Relaxed surfaces of IrSnBa (P4/nmm)

Miller indices refer to the conventional cell with roughly a = 4.8 Å, c = 7.6 Å. A slab's termination, or an adsorbate's site, needn't be the most stable one. Unless it was free, the lattice is the bulk crystal's, which may come from another functional.

A (001) slab (4 Ba, 4 Ir and 4 Sn atoms), relaxed in r2SCAN+rVV10:
12
Lattice="4.5284 0 0 0 4.5284 0 0 0 29.1446" pbc="T T F"
Ba 3.396 3.396 7.894
Sn 1.132 1.132 9.079
Ir 3.396 1.132 10.49
Ir 1.132 3.396 10.49
Sn 3.396 3.396 11.91
Ba 1.132 1.132 13.085
Ba 3.396 3.396 16.06
Sn 1.132 1.132 17.234
Ir 3.396 1.132 18.654
Ir 1.132 3.396 18.654
Sn 3.396 3.396 20.065
Ba 1.132 1.132 21.251

A (103) slab (10 Ba, 10 Ir and 10 Sn atoms), relaxed in r2SCAN+rVV10:
30
Lattice="4.5284 0 0 0 15.8535 0 0 0 28.7337" pbc="T T F"
Sn 3.396 0.782 8.01
Ba 1.132 14.103 8.13
Ir 1.132 1.027 9.329
Ba 1.132 10.063 10.432
Sn 3.396 12.63 10.376
Ir 3.396 15.254 10.495
Ba 3.396 2.754 10.622
Ir 1.132 13.279 11.6
Sn 1.132 0.093 11.746
Ba 1.132 6.191 12.65
Sn 3.396 8.702 12.576
Ir 3.396 11.348 12.71
Ir 1.132 9.388 13.804
Sn 1.132 12.031 13.941
Ba 3.396 14.58 13.896
Ba 1.132 2.269 14.838
Sn 3.396 4.818 14.793
Ir 3.396 7.461 14.929
Ir 1.132 5.501 16.023
Ba 3.396 10.658 16.084
Sn 1.132 8.147 16.157
Sn 3.396 0.903 16.988
Ir 3.396 3.57 17.133
Ba 1.132 14.095 18.112
Ir 1.132 1.595 18.239
Ba 3.396 6.786 18.302
Sn 1.132 4.219 18.358
Ir 3.396 15.822 19.405
Ba 3.396 2.746 20.604
Sn 1.132 0.213 20.724
